Relaxed crystal structures

CsBa2Co2F9 (R3m), relaxed in r2SCAN:
{"group": "R3m", "cell": {"a": 5.915, "c": 21.04}, "sites": [["Cs", "3a", 0, 0, 0], ["Ba", "3a", 0, 0, 0.2159], ["Ba", "3a", 0, 0, 0.4241], ["Co", "3a", 0, 0, 0.6103], ["Co", "3a", 0, 0, 0.8252], ["F", "9b", 0.1587, 0.8413, 0.5451], ["F", "9b", 0.161, 0.839, 0.3199], ["F", "9b", 0.1691, 0.8309, 0.7804]]}

CsCoF4 (P4/mmm), relaxed in r2SCAN:
{"group": "P4/mmm", "cell": {"a": 3.945, "c": 6.31}, "sites": [["Cs", "1d", 0.5, 0.5, 0.5], ["Co", "1a", 0, 0, 0], ["F", "2f", 0, 0.5, 0], ["F", "2g", 0, 0, 0.2883]]}

Cs5CoCl4F4 (P4/mmm), relaxed in r2SCAN:
{"group": "P4/mmm", "cell": {"a": 4.05, "c": 22.758}, "sites": [["Co", "1a", 0, 0, 0], ["F", "2f", 0, 0.5, 0], ["F", "2g", 0, 0, 0.0792], ["Cs", "2h", 0.5, 0.5, 0.1298], ["Cs", "2h", 0.5, 0.5, 0.3159], ["Cs", "1d", 0.5, 0.5, 0.5], ["Cl", "2g", 0, 0, 0.224], ["Cl", "2g", 0, 0, 0.408]]}

Cs5CoCl4F4 (P4/mmm), relaxed in r2SCAN+U:
{"group": "P4/mmm", "cell": {"a": 4.048, "c": 22.795}, "sites": [["Co", "1a", 0, 0, 0], ["F", "2f", 0, 0.5, 0], ["F", "2g", 0, 0, 0.0793], ["Cs", "2h", 0.5, 0.5, 0.1305], ["Cs", "2h", 0.5, 0.5, 0.3162], ["Cs", "1d", 0.5, 0.5, 0.5], ["Cl", "2g", 0, 0, 0.2244], ["Cl", "2g", 0, 0, 0.4081]]}

Cs6CoSe2Br5 (I-4m2), relaxed in r2SCAN:
{"group": "I-4m2", "cell": {"a": 4.219, "c": 57.31}, "sites": [["Co", "2c", 0, 0.5, 0.25], ["Se", "4e", 0, 0, 0.2694], ["Cs", "4e", 0, 0, 0.0383], ["Cs", "4e", 0, 0, 0.1148], ["Cs", "4e", 0, 0, 0.1911], ["Br", "2b", 0, 0, 0.5], ["Br", "4e", 0, 0, 0.4235], ["Br", "4e", 0, 0, 0.347]]}

Cs5CoCl6F2 (P4/mmm), relaxed in r2SCAN:
{"group": "P4/mmm", "cell": {"a": 4.02, "c": 25.257}, "sites": [["Co", "1a", 0, 0, 0], ["F", "2f", 0, 0.5, 0], ["Cl", "2g", 0, 0, 0.0911], ["Cs", "2h", 0.5, 0.5, 0.1671], ["Cs", "2h", 0.5, 0.5, 0.3334], ["Cs", "1d", 0.5, 0.5, 0.5], ["Cl", "2g", 0, 0, 0.2502], ["Cl", "2g", 0, 0, 0.4167]]}

Cs7Co2Cl6F5 (P4/mmm), relaxed in r2SCAN:
{"group": "P4/mmm", "cell": {"a": 4.01, "c": 34.565}, "sites": [["F", "1a", 0, 0, 0], ["Co", "2g", 0, 0, 0.057], ["F", "4i", 0, 0.5, 0.0724], ["Cs", "2h", 0.5, 0.5, 0.1354], ["Cs", "2h", 0.5, 0.5, 0.2562], ["Cs", "2h", 0.5, 0.5, 0.3781], ["Cs", "1d", 0.5, 0.5, 0.5], ["Cl", "2g", 0, 0, 0.1953], ["Cl", "2g", 0, 0, 0.3171], ["Cl", "2g", 0, 0, 0.439]]}

Cs5CoCl5F3 (P4mm), relaxed in r2SCAN:
{"group": "P4mm", "cell": {"a": 4.017, "c": 24.147}, "sites": [["Co", "1a", 0, 0, 0], ["F", "2c", 0.5, 0, 0.003], ["F", "1a", 0, 0, 0.0773], ["Cl", "1a", 0, 0, 0.9055], ["Cs", "1b", 0.5, 0.5, 0.1224], ["Cs", "1b", 0.5, 0.5, 0.3006], ["Cs", "1b", 0.5, 0.5, 0.4751], ["Cs", "1b", 0.5, 0.5, 0.6495], ["Cs", "1b", 0.5, 0.5, 0.8236], ["Cl", "1a", 0, 0, 0.2162], ["Cl", "1a", 0, 0, 0.3903], ["Cl", "1a", 0, 0, 0.5646], ["Cl", "1a", 0, 0, 0.7389]]}

Cs5CoCl4F4 (Cmmm), relaxed in r2SCAN:
{"group": "Cmmm", "cell": {"a": 6.849, "b": 17.613, "c": 6.86}, "sites": [["Co", "2a", 0, 0, 0], ["Cs", "2c", 0.5, 0, 0.5], ["F", "8o", 0.1938, 0, 0.1986], ["Cl", "4i", 0, 0.1407, 0], ["Cl", "4j", 0.5, 0.1833, 0.5], ["Cs", "4i", 0.5, 0.1358, 0], ["Cs", "4j", 0, 0.1266, 0.5]]}

Cs5CoCl4F4 (Pm), relaxed in r2SCAN:
{"group": "Pm", "cell": {"a": 10.419, "b": 4.123, "c": 9.928, "beta": 94.6}, "sites": [["Co", "1a", 0, 0, 0], ["F", "1b", -0.0069, 0.5, -0.0018], ["F", "1a", 0.9215, 0, 0.1592], ["F", "1a", 0.8268, 0, 0.9142], ["F", "1a", 0.0572, 0, 0.8311], ["Cl", "1a", 0.2075, 0, 0.1135], ["Cl", "1a", 0.7321, 0, 0.4134], ["Cl", "1a", 0.5409, 0, 0.7943], ["Cl", "1a", 0.2214, 0, 0.5457], ["Cs", "1b", 0.2713, 0.5, 0.8333], ["Cs", "1b", 0.0362, 0.5, 0.3414], ["Cs", "1b", 0.6993, 0.5, 0.0773], ["Cs", "1b", 0.8342, 0.5, 0.7039], ["Cs", "1b", 0.4797, 0.5, 0.5075]]}
